Relaxed surfaces of BaSrGe (Pnma)

Miller indices refer to the conventional cell with roughly a = 8.3 Å, b = 5.4 Å, c = 9.8 Å. A slab's termination, or an adsorbate's site, needn't be the most stable one. Unless it was free, the lattice is the bulk crystal's, which may come from another functional.

A (100) slab (8 Ba, 8 Ge and 8 Sr atoms), relaxed in r2SCAN:
24
Lattice="5.2726 0 0 0 9.6264 0 0 0 32.608" pbc="T T F"
Ba 1.318 1.781 8.182
Sr 1.318 5.797 8.737
Ge 3.954 3.694 9.479
Ge 1.318 8.601 10.132
Sr 3.954 0.564 10.733
Ba 3.954 6.407 11.652
Ba 1.318 3.046 12.229
Sr 1.318 8.786 13.308
Ge 3.954 0.988 14.025
Ge 1.318 5.721 14.277
Sr 3.954 4.051 15.064
Ba 3.954 7.924 16.101
Ba 1.318 1.702 16.507
Sr 1.318 5.575 17.544
Ge 3.954 3.905 18.331
Ge 1.318 8.638 18.583
Sr 3.954 0.84 19.3
Ba 3.954 6.581 20.379
Ba 1.318 3.219 20.956
Sr 1.318 9.063 21.876
Ge 3.954 1.025 22.476
Ge 1.318 5.933 23.129
Sr 3.954 3.829 23.871
Ba 3.954 7.845 24.426
